Relaxed structures from a DFT study of interstitial O in amorphous In-Ga-Zn oxide (In:Ga:Zn = 1:1:2)

They can include metastable forms and reference structures, such as a clean host or a free molecule. Learned potentials proposed many of the starting structures, and made any amorphous part.

A periodic cell (Ga18In18O91Zn36, charge -2), relaxed in r2SCAN:
163
Lattice="12.7859 0 0 0 12.7859 0 0 0 12.7859" pbc="T T T"
O 5.901 6.273 0.025
O 11.027 7.593 0.003
Ga 12.666 8.445 0.143
In 4.875 10.285 0.12
Zn 11.071 11.451 0.283
O 12.671 10.271 0.443
O 4.828 12.344 0.449
In 11.463 2.201 0.539
O 2.948 5.58 0.459
O 6.824 9.723 0.739
O 6.614 2.561 0.824
Zn 7.255 7.667 0.803
O 9.637 10.252 0.785
In 10.492 5.582 0.864
O 7.916 12.632 1.034
Zn 8.253 3.494 1.065
In 0.991 5.545 1.1
O 1.529 12.688 1.194
O 11.16 0.262 1.374
Ga 1.284 10.889 1.427
Zn 6.258 0.754 1.516
O 0.801 7.628 1.481
O 3.053 10.314 1.482
Ga 8.066 10.892 1.524
O 10.149 3.476 1.58
Zn 10.036 8.586 1.619
In 4.498 6.428 1.657
O 8.983 6.974 1.69
O 0.272 2.486 1.931
O 11.903 5.637 2.372
Zn 4.033 11.844 2.404
O 6.287 7.262 2.567
O 4.694 4.61 2.653
O 1.59 4.702 2.946
In 1.436 1.045 2.966
O 8.003 4.32 2.983
Ga 10.908 0.351 3.146
Zn 12.501 3.873 3.142
Zn 12.405 7.306 3.13
O 5.491 0.068 3.174
O 3.21 2.117 3.19
Zn 7.996 6.242 3.185
O 3.214 7.282 3.202
O 11.129 8.706 3.208
O 0.935 10.316 3.162
O 7.957 10.339 3.296
Ga 3.205 3.901 3.379
In 2.949 9.306 3.427
Zn 9.693 3.464 3.523
Zn 6.215 3.844 3.481
O 4.938 10.057 3.486
O 9.543 1.455 3.69
Ga 12.077 10.074 3.942
O 10.746 11.44 3.948
O 2.803 12.453 3.941
O 12.444 0.842 4.092
In 6.311 8.578 4.166
Zn 2.026 6.179 4.256
Ga 4.325 1.069 4.457
O 5.785 2.285 4.575
O 11.225 3.954 4.553
Ga 9.056 10.873 4.628
Zn 6.012 11.465 4.609
O 8.066 7.255 4.84
O 0.296 6.69 4.915
O 3.01 4.663 5.132
Ga 8.944 1.234 5.398
O 6.109 4.779 5.431
O 2.819 9.621 5.508
O 8.248 12.325 5.535
Zn 11.468 5.531 5.55
O 12.513 9.614 5.673
O 6.8 9.947 5.695
Zn 2.957 11.552 5.708
O 5.096 7.486 5.781
O 4.836 12.421 5.826
Ga 12.228 1.026 5.881
O 3.417 1.769 6.006
Zn 4.451 5.649 5.996
O 8.158 2.731 6.063
Ga 6.324 3.068 6.132
Zn 9.318 8.099 6.142
O 9.679 10.027 6.157
Zn 7.1 6.261 6.255
O 10.479 1.217 6.469
In 0.367 7.907 6.642
Ga 3.768 8.512 6.615
O 0.571 2.219 6.728
O 10.975 7.176 6.689
In 2.531 3.409 6.839
O 0.049 12.37 6.799
In 11.6 10.774 7.098
O 10.793 4.549 7.224
O 2.356 7.449 7.166
Zn 8.959 3.971 7.335
Zn 8.451 11.418 7.314
Ga 6.584 9.274 7.398
O 7.757 7.84 7.478
In 4.347 0.679 7.615
O 2.661 11.943 7.643
O 1.034 4.687 7.66
O 5.737 2.434 7.78
O 3.943 4.93 7.819
O 7.403 5.033 7.822
O 4.821 9.237 7.947
Zn 1.279 0.696 8.001
In 12.261 3.348 8.124
O 10.219 11.58 8.393
In 10.003 0.875 8.515
O 0.299 9.93 8.499
O 7.306 10.507 8.549
O 7.942 0.322 8.575
O 2.796 2.009 8.576
In 11.059 6.131 8.609
In 2.24 5.989 8.724
O 0.089 7.166 8.754
O 9.196 2.771 8.907
Zn 5.532 4.811 8.998
Zn 7.835 6.644 8.986
Ga 1.742 11.04 9.009
O 11.886 1.494 9.107
In 7.163 2.171 9.267
O 5.112 12.469 9.329
Zn 4.596 10.48 9.425
Ga 12.541 8.704 9.787
Ga 6.962 11.92 9.798
O 1.131 12.569 9.838
O 11.555 4.33 9.891
O 9.489 6.201 9.913
O 6.211 6.378 9.981
O 10.765 9.007 10.08
O 2.835 10.096 10.087
Ga 3.142 2.717 10.213
Zn 10.106 10.84 10.223
O 3.249 6.761 10.337
O 1.959 4.141 10.456
Ga 12.404 0.492 10.582
O 4.651 3.769 10.642
O 7.339 3.803 10.61
In 9.573 3.808 10.738
O 6.731 1.001 11.031
O 5.84 10.603 10.958
O 8.421 11.495 10.989
Zn 0.205 3.839 11.133
Zn 2.632 8.475 11.141
Zn 5.138 7.308 11.216
Zn 9.813 7.727 11.234
O 11.239 12.07 11.229
O 0.716 8.341 11.289
Zn 4.887 0.244 11.385
O 3.344 1.445 11.511
Zn 3.385 5.154 11.489
Zn 7.317 5.699 11.563
Zn 7.581 9.809 11.6
O 7.975 7.947 11.685
O 0.189 1.81 11.781
O 9.84 1.982 11.838
Zn 6.026 2.995 11.877
Zn 8.499 0.535 12.095
O 8.902 4.911 12.432
O 4.145 8.459 12.354
Zn 1.839 0.973 12.486
O 12.29 4.61 12.71

A periodic cell (Ga18In18O91Zn36, charge -2), relaxed in HSE06:
163
Lattice="12.7859 0 0 0 12.7859 0 0 0 12.7859" pbc="T T T"
O 5.907 6.29 0.035
O 11.035 7.622 0
Ga 12.673 8.467 0.125
In 4.888 10.288 0.157
Zn 11.073 11.437 0.286
O 12.702 10.295 0.434
O 4.801 12.345 0.402
O 2.976 5.6 0.466
In 11.421 2.14 0.558
O 6.829 9.732 0.744
O 6.628 2.56 0.828
In 10.528 5.598 0.838
Zn 7.262 7.673 0.814
O 9.636 10.255 0.794
O 7.904 12.628 1.035
Zn 8.268 3.513 1.058
In 1.027 5.604 1.106
O 1.69 12.69 1.259
O 11.204 0.225 1.418
Zn 6.255 0.75 1.521
O 0.801 7.663 1.47
O 3.061 10.329 1.499
Ga 1.285 10.886 1.456
Ga 8.073 10.896 1.535
O 10.18 3.486 1.563
Zn 10.051 8.587 1.625
In 4.526 6.394 1.682
O 9.004 6.968 1.677
O 0.247 2.467 1.915
Zn 3.805 12.103 2.208
O 11.907 5.667 2.361
O 6.309 7.221 2.58
O 4.692 4.588 2.676
O 1.592 4.707 2.929
In 1.394 1.083 3.006
O 8.011 4.304 2.975
O 5.373 0.045 3.109
Zn 12.486 3.901 3.093
Zn 12.414 7.324 3.128
Ga 10.91 0.331 3.183
O 3.18 2.124 3.2
Zn 8.024 6.228 3.169
O 3.211 7.28 3.178
O 11.142 8.722 3.214
O 0.937 10.312 3.175
O 7.975 10.382 3.302
Ga 3.193 3.903 3.391
In 3.01 9.311 3.404
Zn 9.7 3.448 3.507
Zn 6.225 3.811 3.478
O 4.998 9.926 3.475
O 9.548 1.442 3.695
Ga 12.085 10.076 3.965
O 10.758 11.438 3.991
O 2.741 12.491 3.959
O 12.427 0.874 4.122
Zn 2.029 6.183 4.248
In 6.318 8.496 4.211
Ga 4.314 1.054 4.451
O 11.227 3.961 4.528
Zn 5.886 11.378 4.515
O 5.806 2.237 4.558
Ga 9.046 10.878 4.657
O 8.075 7.212 4.849
O 0.3 6.691 4.914
O 2.989 4.657 5.141
Ga 8.964 1.239 5.408
O 6.105 4.737 5.441
Zn 11.468 5.516 5.548
O 2.852 9.621 5.476
O 8.308 12.336 5.582
O 12.518 9.607 5.694
O 6.811 9.933 5.677
Zn 2.924 11.551 5.694
O 5.08 7.455 5.789
O 4.817 12.406 5.79
Ga 12.228 1.048 5.91
O 3.455 1.794 6.013
Zn 4.458 5.614 5.994
O 8.164 2.728 6.059
Ga 6.328 3.023 6.118
Zn 9.311 8.093 6.158
O 9.69 10.015 6.168
Zn 7.116 6.218 6.261
O 10.49 1.271 6.488
In 0.342 7.888 6.637
Ga 3.765 8.51 6.603
O 10.968 7.147 6.686
O 0.582 2.225 6.76
O 0.03 12.379 6.806
In 2.546 3.406 6.861
In 11.602 10.778 7.098
O 10.816 4.532 7.242
O 2.337 7.471 7.164
Zn 8.972 3.949 7.344
Zn 8.465 11.414 7.332
Ga 6.586 9.277 7.379
O 7.744 7.836 7.47
In 4.356 0.664 7.588
O 2.65 11.954 7.628
O 1.062 4.672 7.705
O 5.762 2.394 7.768
O 3.948 4.928 7.827
O 7.423 5.027 7.828
O 4.826 9.234 7.924
Zn 1.296 0.702 8.001
In 12.278 3.353 8.157
O 10.234 11.599 8.388
In 10.005 0.883 8.508
O 0.282 9.947 8.503
O 7.3 10.501 8.541
O 7.956 0.321 8.605
O 2.826 2.003 8.574
In 11.056 6.12 8.608
In 2.264 6.01 8.7
O 0.062 7.177 8.74
O 9.187 2.759 8.923
Zn 5.53 4.814 9.027
Zn 7.83 6.646 8.982
Ga 1.729 11.049 8.991
O 11.865 1.513 9.132
In 7.162 2.163 9.268
O 5.117 12.46 9.293
Zn 4.602 10.467 9.416
Ga 12.529 8.712 9.776
Ga 6.958 11.908 9.786
O 1.115 12.572 9.821
O 11.536 4.319 9.911
O 9.497 6.233 9.897
O 6.215 6.377 9.993
O 2.83 10.099 10.04
O 10.766 9.03 10.089
Ga 3.143 2.702 10.218
Zn 10.11 10.863 10.219
O 3.23 6.748 10.336
O 1.95 4.096 10.491
Ga 12.402 0.492 10.579
O 4.646 3.756 10.649
O 7.344 3.794 10.612
In 9.564 3.782 10.747
O 6.698 1.017 11.023
O 5.83 10.634 10.961
O 8.412 11.495 10.982
Zn 2.631 8.491 11.11
Zn 0.189 3.849 11.164
Zn 5.136 7.304 11.233
Zn 9.812 7.745 11.229
O 11.239 12.082 11.241
Zn 4.856 0.216 11.334
O 0.712 8.366 11.272
O 3.32 1.426 11.508
Zn 3.354 5.139 11.489
Zn 7.332 5.716 11.57
Zn 7.558 9.816 11.604
O 7.973 7.956 11.687
O 0.158 1.792 11.815
O 9.813 1.976 11.868
Zn 6.035 2.969 11.872
Zn 8.454 0.523 12.082
O 4.148 8.51 12.309
O 8.933 4.916 12.418
Zn 1.818 1.022 12.529
O 12.345 4.721 12.703
